Relaxed structures: amorphous SiO2/HfO2 with an oxide layer of 50% In and 50% P

Each slab has the added oxide between SiO2 below and HfO2 above. Learned potentials melted, quenched and relaxed it. DFT then relaxed only its middle, for up to 12 steps.

A slab (Hf24In4O112P4Si24), relaxed in r2SCAN:
168
Lattice="10.5 0 0 0 10.5 0 0 0 30" pbc="T T F"
O 4.976 3.59 5.433
O 7.311 4.863 5.484
O 5.118 6.359 5.493
O 6.064 8.851 5.545
O 5.819 0.955 5.634
O 8.697 2.614 5.739
O 8.28 0.032 5.765
O 0.345 1.408 5.811
O 3.318 1.573 5.911
Si 5.746 4.946 5.949
O 3.46 8.271 6.148
Si 4.845 2.131 6.184
O 9.864 5.05 6.242
Si 5.002 7.804 6.222
Si 6.719 10.214 6.169
Si 9.296 1.217 6.315
Si 8.514 4.124 6.296
Si 1.825 1.175 6.489
O 1.703 10.051 6.494
O 1.164 7.209 6.7
Si 2.095 8.552 6.974
Si 0.31 5.913 7.274
O 5.679 4.941 7.582
O 5.481 2.404 7.695
O 1.847 2.175 7.777
O 7.958 3.794 7.793
O 5.318 7.782 7.822
O 6.62 9.999 7.807
O 9.252 0.925 7.944
O 1.253 4.799 8.006
Si 6.4 3.652 8.266
O 9.771 6.56 8.299
O 2.117 8.838 8.573
Si 1.799 3.466 8.755
Si 5.643 9.071 8.756
O 8.858 8.914 8.973
O 4.357 10.012 9.074
Si 8.972 0.08 9.305
O 3.137 3.904 9.535
Si 9.465 7.505 9.543
O 6.448 3.823 9.813
Si 2.937 9.993 9.765
O 0.745 2.9 9.894
O 2.992 6.459 9.939
O 7.716 0.741 10.098
O 2.309 0.879 10.11
Si 2.019 7.704 10.079
O 6.11 8.412 10.138
O 10.317 0.317 10.183
O 0.449 7.604 10.289
O 8.466 6.686 10.456
Si 0.849 1.48 10.709
Si 3.21 4.989 10.773
O 2.7 8.899 10.917
Si 6.12 3.979 11.366
O 4.623 4.631 11.49
Si 7.14 1.014 11.65
O 2.048 5.005 11.835
Si 6.084 8.643 11.764
O 6.306 2.437 11.858
O 6.115 10.263 11.858
O 7.084 5.089 12.039
Si 8.114 6.367 12.019
O 0.856 1.603 12.281
O 7.367 7.801 12.435
O 4.887 7.97 12.604
O 8.339 0.955 12.65
O 9.393 6.043 12.862
In 0.884 5.942 13.228
O 1.108 7.92 13.555
In 9.965 1.171 13.757
O 0.625 4.004 14.107
In 5.761 7.67 14.43
O 6.067 9.881 14.464
O 2.546 5.688 14.818
Si 1.135 8.899 14.82
O 2.656 9.689 14.765
O 3.237 1.629 14.881
O 7.274 6.306 14.91
O 0.034 10.077 14.86
In 2.504 3.522 15.024
O 9.459 2.429 15.326
Si 10.22 3.797 15.465
P 3.088 0.335 15.676
O 9.319 5.15 15.781
O 4.447 6.953 15.902
P 5.998 10.065 15.949
P 7.896 5.698 16.14
P 3.446 5.84 16.078
O 4.033 4.415 16.241
O 1.213 8.137 16.286
O 4.451 10.402 16.314
O 6.328 8.646 16.492
O 0.978 3.836 16.556
O 6.755 0.652 16.651
O 7.1 4.504 16.672
O 2.16 0.487 16.871
O 8.075 6.702 17.301
O 2.64 6.099 17.399
Hf 1.346 7.699 18.163
Hf 6.773 7.935 18.446
O 0.032 2.508 18.532
O 5.328 2.456 18.471
O 7.832 2.492 18.518
O 0.201 6.064 18.459
O 8.039 9.602 18.465
Hf 6.55 4.096 18.567
Hf 1.297 4.238 18.581
O 5.697 6.081 18.573
O 0.444 9.535 18.579
O 5.474 9.577 18.636
Hf 1.324 0.932 18.7
O 2.546 2.628 18.657
Hf 6.8 0.763 18.776
O 3.028 7.888 19.391
O 8.116 4.545 19.84
O 2.797 4.835 19.792
O 2.914 0.541 19.894
O 8.168 7.639 19.941
Hf 4.066 2.463 19.969
Hf 9.205 2.578 20.011
Hf 4.254 6.117 19.983
Hf 9.399 9.513 19.97
Hf 9.435 6.097 20.061
Hf 4.158 9.473 20.058
O 8.193 0.768 20.301
O 5.315 4.23 20.409
O 0.148 4.269 20.433
O 0.188 0.818 20.469
O 5.4 0.853 20.483
O 0.183 7.785 20.487
O 5.425 7.824 20.524
O 9.511 2.546 22.131
O 4.26 2.55 22.132
O 4.262 6.043 22.126
O 9.51 6.048 22.127
O 4.26 9.56 22.124
O 9.508 9.559 22.123
O 1.535 2.549 22.33
O 6.786 2.545 22.32
O 1.532 6.046 22.324
O 6.784 6.041 22.327
O 1.533 9.55 22.32
O 6.782 9.545 22.324
Hf 0.417 0.798 22.615
Hf 5.667 0.796 22.612
Hf 0.419 4.295 22.618
Hf 5.667 4.292 22.617
Hf 0.42 7.798 22.61
Hf 5.673 7.794 22.614
Hf 3.003 2.547 23.718
Hf 8.25 2.543 23.713
Hf 3.005 6.046 23.709
Hf 8.255 6.042 23.712
Hf 8.255 9.547 23.709
Hf 3.004 9.55 23.708
O 1.851 0.795 24.142
O 4.293 0.798 24.086
O 7.1 0.796 24.138
O 9.542 0.795 24.087
O 1.854 4.299 24.144
O 4.295 4.297 24.09
O 7.103 4.291 24.142
O 9.543 4.297 24.086
O 1.858 7.798 24.132
O 4.297 7.799 24.079
O 7.108 7.793 24.138
O 9.547 7.8 24.08

A slab (Hf24In4O112P4Si24), relaxed in r2SCAN:
168
Lattice="10.5 0 0 0 10.5 0 0 0 31" pbc="T T F"
O 4.485 0.013 5.4
O 4.401 7.62 5.463
O 4.502 2.638 5.947
O 2.312 8.982 6.04
Si 3.951 9.093 5.999
O 3.802 5.15 6.142
Si 5.057 1.201 6.397
O 6.688 1.162 6.562
Si 4.222 6.594 6.743
O 2.048 3.235 6.774
Si 3.596 3.694 6.791
O 0.42 6.954 7.177
Si 1.615 8.083 7.249
O 8.996 0.065 7.449
O 10.227 4.294 7.4
O 5.656 6.439 7.486
O 4.698 9.013 7.463
O 8.428 6.353 7.675
O 2.917 7.122 7.658
Si 7.608 0.792 7.878
O 4.47 0.941 7.914
Si 0.862 3.185 7.875
Si 9.959 5.845 7.916
O 0.477 1.61 8.057
O 0.916 9.347 8.05
Si 10.395 0.1 8.311
O 4.059 3.789 8.338
Si 6.963 6.134 8.378
Si 5.059 10.08 8.611
O 8.03 2.126 8.75
O 6.933 4.547 8.669
O 6.671 10.283 8.777
O 1.39 3.783 9.301
O 10.358 5.987 9.498
Si 7.341 3.326 9.631
Si 3.037 3.589 9.635
O 6.755 7.133 9.63
O 9.976 10.48 9.882
O 4.369 9.677 9.983
O 6.014 2.85 10.381
O 3.487 2.266 10.492
O 3.406 4.771 10.616
O 8.311 3.962 10.784
Si 0.213 6.629 10.935
O 10.079 8.093 11.003
Si 6.136 7.213 11.124
O 4.542 6.903 11.24
Si 10.217 9.7 11.288
Si 4.89 2.26 11.36
O 1.784 6.592 11.408
Si 4.923 9.786 11.514
Si 3.29 5.966 11.643
O 6.173 8.75 11.641
O 1.271 9.888 11.688
O 5.412 0.795 11.759
O 7.08 6.134 11.886
Si 8.26 5.04 11.992
O 9.819 5.718 12.018
O 3.673 9.545 12.476
O 9.26 10.204 12.459
O 4.775 3.136 12.71
Si 2.233 10.066 12.955
O 3.575 5.404 13.157
O 2.219 1.127 13.38
O 8.293 4.434 13.472
O 0.532 3.23 13.622
Si 4.086 4.006 13.877
Hf 10.345 5.035 14.108
In 8.36 10.143 14.235
Si 1.624 2.296 14.329
O 1.336 6.245 14.308
O 4.477 7.972 14.349
O 6.823 8.855 14.309
O 1.822 9.214 14.277
O 6.821 1.117 14.586
O 2.876 3.273 14.639
O 6.379 6.446 14.629
O 9.124 6.698 14.909
P 5.897 7.847 14.951
O 5.108 4.205 15.129
Hf 2.737 7.349 15.14
In 7.504 4.91 15.442
O 1.052 1.623 15.728
O 9.754 8.986 15.678
O 9.633 4.369 15.834
O 8.854 1.118 15.894
P 7.326 1.551 15.952
In 1.105 10.069 16.123
P 9.501 7.503 16.16
O 7.264 3.02 16.295
O 3.626 6.026 16.256
O 5.751 8.132 16.463
Si 4.682 4.867 16.61
O 2.432 8.511 16.755
O 0.25 6.948 16.864
In 9.952 2.763 17.046
O 6.624 0.79 17.11
O 6.148 5.415 17.123
O 8.336 7.455 17.148
O 4.059 3.953 17.746
Hf 6.474 7.188 18.119
O 0.871 10.04 18.206
O 0.949 3.722 18.32
O 8.825 4.242 18.458
O 8.931 1.697 18.608
Hf 1.689 7.973 18.586
Hf 10.373 5.425 18.873
O 1.966 5.981 19.006
Hf 6.83 0.36 19.056
O 6.265 8.94 19.247
O 8.56 9.776 19.196
O 3.104 2.069 19.287
Hf 2.813 4.123 19.293
O 10.377 7.444 19.328
O 5.104 6.759 19.52
Hf 10.194 0.38 19.551
O 4.666 0.257 19.681
O 7.696 6.477 19.66
O 2.819 8.584 20.007
Hf 8.638 3.219 20.155
P 3.693 1.229 20.384
Hf 8.737 8.102 20.356
O 7.218 1.506 20.622
Hf 4.665 8.556 20.64
O 4.333 4.604 20.759
O 10.045 4.834 20.76
O 10.143 1.948 20.874
O 7.053 3.982 20.996
Hf 6.087 5.701 21.038
O 10.291 9.588 21.038
O 2.492 0.668 21.235
O 1.983 3.524 21.205
O 4.53 2.018 21.463
O 7.347 8.067 21.756
O 9.911 7.275 21.962
O 4.691 9.894 22.056
O 4.452 7.184 22.184
Hf 0.962 2.182 22.382
Hf 3.638 3.833 22.529
Hf 6.397 1.818 22.637
Hf 0.499 5.605 22.706
O 7.115 0.005 22.912
O 6.967 5.804 22.862
Hf 0.387 9.027 22.887
O 2.57 5.375 23.057
Hf 3.474 0.284 23.292
O 0.163 3.709 23.338
O 0.122 0.541 23.435
Hf 8.336 7.327 23.373
O 2.721 2.212 23.464
O 8.143 2.416 23.63
O 5.355 3.836 23.566
O 2.188 9.339 23.596
O 1.102 7.25 23.843
Hf 3.193 7.408 23.847
O 9.278 9.007 23.991
O 5.19 1.027 24.116
O 9.399 5.749 24.08
O 4.31 9.141 24.548
Hf 6.229 9.592 24.529
Hf 8.911 0.665 24.55
Hf 5.997 5.549 24.589
O 6.795 7.62 24.7
Hf 9.036 3.792 24.765
O 4.243 6.281 25.091
O 7.382 4.551 25.563
O 9.634 2.136 25.669
O 7.469 10.473 25.72

A slab (Hf24In4O112P4Si24), relaxed in r2SCAN:
168
Lattice="10.5 0 0 0 10.5 0 0 0 30" pbc="T T F"
O 0.985 2.749 5.353
O 1.237 5.369 5.48
O 4.037 5.784 5.551
O 2.121 0.061 5.727
O 10.129 0.573 5.728
O 2.299 7.861 5.705
O 9.185 4.072 5.936
O 6.572 4.59 6.039
Si 2.515 6.272 6.028
O 8.583 8.67 6.033
Si 1.067 1.28 6.062
O 7.373 2.01 6.115
Si 0.334 4.105 6.051
O 6.233 7.219 6.099
Si 5.492 5.781 6.365
Si 7.741 3.559 6.567
Si 1.964 9.177 6.602
Si 9.562 9.841 6.641
O 6.373 9.893 6.572
Si 7.108 8.425 6.731
Si 7.122 0.737 7.13
O 0.416 9.106 7.152
O 1.441 1.63 7.631
O 2.531 6.176 7.646
O 8.574 0.166 7.657
O 0.587 4.054 7.651
O 5.068 5.57 7.925
O 2.905 9.26 7.928
O 7.752 3.458 8.223
O 3.155 3.699 8.196
O 7.347 8.009 8.291
O 6.284 1.317 8.387
Si 1.657 3.068 8.368
Si 3.575 5.255 8.48
Si 6.895 2.555 9.295
Si 2.587 9.222 9.562
Si 7.766 8.179 9.789
O 1.169 8.44 9.763
O 1.156 2.971 9.882
O 5.758 3.465 10.035
O 9.11 9.079 9.951
O 2.38 0.266 10.112
O 3.84 5.407 10.076
O 7.882 1.828 10.378
O 8.065 6.728 10.463
O 6.56 8.881 10.592
O 3.549 8.55 10.732
Si 10.464 8.786 10.782
Si 4.605 4.209 10.916
O 3.387 3.181 11.186
Si 1.789 3.252 11.322
Si 1.804 0.365 11.641
O 0.391 10.091 11.642
O 10.144 7.578 11.809
Si 7.837 1.518 11.968
O 1.039 4.516 11.961
Si 8.689 6.845 11.966
O 1.576 1.884 12.215
Si 6.688 9.056 12.2
O 7.353 0.021 12.427
O 5.019 4.688 12.409
Si 3.644 8.779 12.393
O 8.999 5.359 12.51
O 6.929 2.623 12.63
O 2.888 10.218 12.637
O 9.331 1.669 12.684
O 7.659 7.85 12.765
O 5.207 8.956 12.816
Si 10.458 4.934 13.118
O 2.956 7.713 13.373
Si 4.516 3.955 13.795
O 4.53 2.3 13.874
O 10.306 3.567 13.992
P 9.756 2.125 14.126
O 0.339 6.055 14.138
O 2.961 4.198 14.15
In 2.378 2.182 14.517
In 6.53 2.182 14.547
O 0.423 1.321 14.636
O 5.751 4.25 14.925
In 1.747 7.172 14.9
O 8.571 2.191 15.06
O 10.379 8.793 15.059
O 3.001 0.56 15.605
O 6.65 0.777 16.005
O 2.356 5.662 16.361
P 10.366 8.91 16.542
O 1.64 3.155 16.6
O 4.856 6.852 16.727
In 5.697 5.054 16.812
O 0.84 7.727 17.002
P 2.461 4.354 17.057
O 0.575 10.168 17.13
O 3.957 3.862 17.236
Hf 2.482 0.347 17.328
P 6.096 0.25 17.287
O 9.026 8.734 17.328
O 5.968 9.247 17.251
O 4.726 0.894 17.642
O 3.07 9.108 18.067
O 6.45 3.432 18.158
Hf 4.71 7.911 18.303
O 6.99 0.728 18.513
O 2.06 4.544 18.583
O 6.574 6.417 18.675
O 2.661 1.872 18.779
O 9.845 1.54 18.881
Hf 4.584 2.547 18.94
O 9.722 4.047 18.898
Hf 1.33 7.854 19.001
Hf 8.068 7.928 19.037
O 3.08 6.85 19.064
O 9.856 6.929 19.089
Hf 8.159 2.756 19.158
Hf 0.921 2.868 19.314
O 6.014 8.793 19.736
O 0.888 9.475 19.932
O 4.559 4.229 20.106
O 8.424 9.476 20.24
Hf 10.039 0.259 20.447
Hf 9.816 5.426 20.444
Hf 6.568 0.014 20.511
O 5.109 1.456 20.536
O 7.893 4.195 20.541
Hf 2.862 5.447 20.478
Hf 6.27 5.475 20.483
O 8.092 1.502 20.84
O 1.059 4.27 20.767
O 1.17 6.765 20.84
O 0.921 1.669 20.932
O 8.034 6.757 20.864
O 4.656 6.62 20.987
O 2.873 0.331 22.565
O 6.382 0.335 22.562
O 9.883 0.334 22.558
O 2.87 5.583 22.567
O 6.38 5.588 22.562
O 9.877 5.588 22.569
O 2.875 2.856 22.765
O 6.378 2.859 22.755
O 9.876 2.862 22.756
O 2.885 8.108 22.762
O 6.385 8.111 22.753
O 9.888 8.109 22.761
Hf 1.124 1.741 23.048
Hf 4.628 1.744 23.05
Hf 8.13 1.744 23.044
Hf 4.634 6.995 23.048
Hf 8.134 6.995 23.049
Hf 1.134 6.992 23.055
Hf 2.876 4.327 24.15
Hf 6.379 4.329 24.144
Hf 9.877 4.328 24.15
Hf 6.387 9.577 24.145
Hf 9.887 9.58 24.146
Hf 2.886 9.577 24.15
O 1.129 0.366 24.519
O 4.631 0.368 24.518
O 8.138 0.368 24.513
O 1.128 5.616 24.527
O 4.627 5.619 24.516
O 8.125 5.62 24.522
O 1.122 3.175 24.577
O 4.63 3.179 24.575
O 8.126 3.178 24.573
O 1.139 8.424 24.582
O 4.64 8.427 24.576
O 8.134 8.428 24.574

A slab (Hf24In4O112P4Si24), relaxed in r2SCAN:
168
Lattice="10.5 0 0 0 10.5 0 0 0 30" pbc="T T F"
O 5.09 1.649 5.444
O 3.092 10.142 5.426
O 2.459 2.173 5.459
O 7.808 2.2 5.709
O 2.63 7.328 5.733
Si 3.602 1.123 5.929
O 10.441 2.784 6.024
O 6.095 4.151 5.97
O 2.141 4.635 6.117
O 9.418 0.23 6.187
Si 6.279 2.517 6.16
O 0.182 6.115 6.179
Si 3.26 8.761 6.277
Si 1.507 3.139 6.356
Si 9.194 1.832 6.485
Si 1.749 6.162 6.509
O 4.846 8.746 6.5
O 8.343 5.433 6.616
O 9.32 8.074 6.744
O 6.265 6.781 6.916
Si 6.777 5.261 6.961
O 7.219 9.412 7.039
Si 9.443 6.507 7.115
Si 8.832 9.543 7.14
Si 6.088 8.315 7.406
O 3.617 1.126 7.56
O 6.202 2.205 7.759
O 2.619 8.9 7.754
O 1.699 2.822 7.951
O 8.988 1.961 8.11
O 1.749 6.509 8.117
O 6.53 4.688 8.46
Si 3.077 2.262 8.587
O 9.324 9.931 8.638
O 4.138 3.494 8.687
O 9.465 6.393 8.747
Si 5.746 3.326 8.837
Si 2.61 7.685 8.829
O 5.972 8.357 9.039
O 3.969 6.852 9.142
Si 9.151 1.349 9.654
O 1.321 8.517 9.659
Si 10.399 9.319 9.812
O 7.743 0.65 10.073
O 3.086 1.591 10.076
Si 5.016 7.614 10.142
O 6.188 3.049 10.322
Si 9.497 6.636 10.338
O 10.409 0.34 10.456
O 9.369 8.26 10.478
O 9.419 2.603 10.652
O 5.349 0.34 11.033
O 8.258 5.865 11.018
O 5.744 6.525 11.039
O 3.992 8.501 11.041
O 0.322 6.294 11.234
Si 6.924 0.409 11.427
Si 3.976 1.171 11.388
Si 6.067 3.024 11.922
Si 6.947 5.965 11.956
O 7.507 9.558 12.134
O 3.077 0.138 12.244
O 4.51 2.528 12.179
O 7.075 1.797 12.325
O 1.571 8.499 12.272
In 10.104 1.936 12.436
Si 3.127 9.006 12.368
O 6.529 4.475 12.499
Si 0.613 7.208 12.58
O 1.223 2.908 12.986
O 9.686 7.877 13.03
O 7.234 7.081 13.107
Si 8.162 8.428 13.148
O 1.419 6.319 13.671
O 3.735 8.426 13.727
In 2.255 4.319 13.825
O 9.349 0.853 14.046
O 4.054 4.881 14.339
O 8.132 9.214 14.568
O 6.899 0.896 14.739
P 8.263 0.242 14.944
O 4.11 1.23 14.956
In 2.463 7.834 15.178
O 2.076 10.238 15.459
O 0.453 7.773 15.742
P 2.861 0.963 15.8
O 2.068 2.257 16.105
O 5.491 7.075 16.212
Hf 5.702 1.426 16.33
In 4.554 5.153 16.278
O 8.601 0.248 16.436
O 6.032 9.61 16.424
O 2.687 6.233 16.579
O 7.201 2.652 16.697
O 4.516 3.154 16.922
P 5.252 8.393 16.924
O 3.741 8.705 17.01
P 10.402 8.116 17.094
O 8.897 8.241 17.084
O 3.575 0.754 17.293
O 0.625 9.332 17.706
Hf 2.817 2.817 18.088
Hf 7.805 9.685 18.133
O 0.294 7.018 18.192
O 6.257 0.89 18.367
O 5.912 8.296 18.369
O 1.399 4.255 18.513
Hf 2.271 6.129 18.528
Hf 7.648 2.598 18.578
Hf 2.45 9.815 18.552
O 1.58 1.176 18.714
O 6.74 4.356 18.728
O 3.915 4.992 18.696
O 8.754 0.692 19.104
O 9.471 3.024 19.236
O 3.145 7.769 19.336
O 8.6 8.662 19.616
O 4.036 2.537 19.7
Hf 0.041 1.049 20.009
Hf 5.34 4.384 20
O 3.833 10.058 19.953
Hf 0.027 4.417 20.117
Hf 5.244 0.952 20.167
Hf 10.053 7.592 20.191
Hf 4.969 8.103 20.195
O 9.174 5.89 20.292
O 0.952 9.696 20.402
O 1.276 6.139 20.51
O 6.51 2.593 20.586
O 5.806 6.283 20.574
O 6.265 9.669 20.642
O 1.023 2.693 20.724
O 10.414 0.933 22.242
O 10.409 4.428 22.243
O 10.411 7.93 22.244
O 5.163 0.928 22.254
O 5.159 4.422 22.256
O 5.16 7.919 22.256
O 2.443 0.927 22.438
O 7.692 0.925 22.448
O 2.439 4.432 22.44
O 2.441 7.93 22.44
O 7.686 4.423 22.456
O 7.689 7.925 22.451
Hf 1.325 2.679 22.721
Hf 6.575 2.673 22.743
Hf 1.325 6.18 22.724
Hf 6.575 6.174 22.742
Hf 1.326 9.68 22.724
Hf 6.578 9.675 22.738
Hf 3.909 0.926 23.835
Hf 9.167 0.926 23.833
Hf 3.908 4.427 23.836
Hf 9.166 4.424 23.835
Hf 3.908 7.926 23.836
Hf 9.165 7.926 23.834
O 5.205 2.673 24.215
O 10.462 2.679 24.2
O 5.205 6.171 24.215
O 10.461 6.177 24.201
O 5.204 9.675 24.205
O 10.46 9.681 24.199
O 2.762 2.678 24.251
O 8.019 2.673 24.268
O 2.762 6.18 24.256
O 8.02 6.177 24.264
O 2.761 9.678 24.258
O 8.018 9.677 24.264

A slab (Hf24In4O112P4Si24), relaxed in r2SCAN:
168
Lattice="10.5 0 0 0 10.5 0 0 0 29" pbc="T T F"
O 4.387 8.602 5.047
O 2.157 7.042 5.187
O 7.006 9.18 5.212
O 1.742 9.541 5.265
O 4.971 0.527 5.457
O 9.665 8.575 5.475
Si 2.89 8.423 5.622
Si 5.517 9.542 5.764
O 5.868 2.868 5.902
O 2.182 4.626 5.927
O 10.315 5.756 5.867
O 10.125 0.453 5.995
O 7.888 6.806 5.971
Si 8.16 8.385 6.046
O 8.047 4.34 6.071
Si 0.329 9.527 6.085
O 3.144 2.26 6.21
Si 1.388 6 6.164
Si 4.702 1.822 6.368
O 0.4 2.81 6.385
Si 8.85 5.644 6.535
Si 1.938 3.24 6.69
Si 7.188 3.207 6.793
O 8.286 2.009 6.949
Si 9.874 1.693 6.966
O 3.113 8.473 7.239
O 5.635 9.435 7.377
O 8.072 8.752 7.64
O 0.643 9.047 7.622
O 1.496 6.551 7.696
O 4.987 1.571 7.961
O 8.966 5.626 8.159
Si 1.843 8.073 8.164
O 1.97 3.516 8.274
O 6.578 3.609 8.263
O 10.328 1.296 8.451
Si 6.776 9.222 8.504
Si 5.512 2.683 9.04
O 7.336 0.047 9.261
O 4.214 3.471 9.503
O 5.928 8.41 9.6
Si 2.646 3.184 9.727
O 1.87 8.325 9.731
Si 8.836 5.53 9.758
Si 0.485 1.376 9.925
O 2.106 1.624 9.966
O 8.038 6.85 10.179
O 6.175 2.092 10.379
O 8.2 4.155 10.43
O 10.386 2.695 10.566
Si 6.942 0.734 10.675
O 10.208 5.343 10.704
O 0.129 0.076 10.902
O 2.394 4.036 11.074
O 3.104 6.525 11.084
Si 2.582 8.025 11.14
Si 5.446 8.805 11.102
O 3.871 8.973 11.242
Si 9.601 3.882 11.274
O 6.016 10.243 11.518
O 8.285 0.925 11.558
Si 7.787 7.372 11.692
O 8.662 8.76 11.669
Si 9.316 10.215 11.82
O 6.177 7.618 11.925
Si 3.142 5.174 12.014
O 1.631 8.491 12.416
O 4.655 4.852 12.465
O 9.506 3.521 12.829
O 8.054 6.264 12.8
O 2.147 5.512 13.236
In 1.843 0.053 13.3
O 1.034 1.878 13.441
O 9.794 10.268 13.393
In 6.233 5.597 13.547
O 3.842 0.173 13.563
In 0.91 6.947 13.766
Si 10.382 2.835 14.051
O 5.592 8.84 14.151
O 9.687 7.973 14.426
P 4.515 9.732 14.61
O 0.512 4.11 14.813
P 9.867 9.451 14.755
O 7.709 4.657 14.881
O 0.883 9.665 15.088
O 9.471 2.102 15.193
O 3.313 8.909 15.19
O 5.028 5.661 15.287
O 5.012 0.206 15.734
O 1.531 6.843 15.797
O 8.951 10.023 15.793
O 3.005 4.279 15.947
O 5.274 3.26 16.145
P 4.483 4.57 16.187
P 8.08 5.167 16.235
Hf 1.15 4.967 16.412
O 9.564 5.624 16.525
O 7.386 6.525 16.562
Hf 2.058 8.622 16.707
Hf 9.162 1.351 16.991
Hf 5.232 1.448 17.202
O 7.766 4.103 17.333
O 0.367 0.368 17.524
O 7.186 1.236 17.481
O 2.927 10.463 17.537
O 0.235 3.017 17.652
O 4.582 5.183 17.664
O 0.084 8.27 17.738
O 3.654 8.016 17.802
O 7.207 8.719 17.832
In 5.585 7.284 17.852
O 3.615 2.558 18.058
Hf 8.784 7.298 18.093
Hf 1.809 1.589 18.24
O 1.785 5.149 18.401
O 5.237 0.413 18.991
O 8.942 0.403 19.1
O 6.907 6.273 19.057
Hf 3.564 4.169 19.229
O 9.348 5.721 19.202
Hf 7.292 4.41 19.341
Hf 3.598 9.528 19.343
Hf 0.12 9.661 19.323
Hf 7.112 10.041 19.273
Hf 0.102 4.242 19.37
O 5.478 3.529 19.731
O 1.784 0.475 19.793
O 8.897 3.194 19.828
O 8.919 8.442 19.814
O 1.885 8.463 19.803
O 5.35 8.492 19.817
O 1.881 3.117 19.851
O 0.151 4.39 21.458
O 3.652 4.391 21.459
O 7.154 4.387 21.459
O 0.16 9.641 21.454
O 3.659 9.636 21.454
O 7.153 9.639 21.457
O 3.655 1.862 21.645
O 7.15 1.862 21.65
O 7.157 7.109 21.647
O 0.152 1.865 21.652
O 0.149 7.113 21.653
O 3.652 7.111 21.655
Hf 1.903 2.98 21.938
Hf 5.402 2.982 21.94
Hf 8.901 2.979 21.94
Hf 1.902 8.227 21.938
Hf 5.405 8.227 21.939
Hf 8.902 8.229 21.938
Hf 0.154 0.392 23.038
Hf 3.655 0.392 23.036
Hf 7.151 0.394 23.041
Hf 0.148 5.642 23.043
Hf 3.65 5.641 23.045
Hf 7.153 5.643 23.042
O 1.9 4.346 23.414
O 5.399 4.349 23.415
O 8.9 4.349 23.413
O 1.907 9.596 23.409
O 5.406 9.599 23.411
O 8.906 9.602 23.406
O 1.907 1.538 23.461
O 5.4 1.543 23.468
O 8.9 1.542 23.467
O 1.896 6.788 23.467
O 5.405 6.791 23.466
O 8.898 6.794 23.473
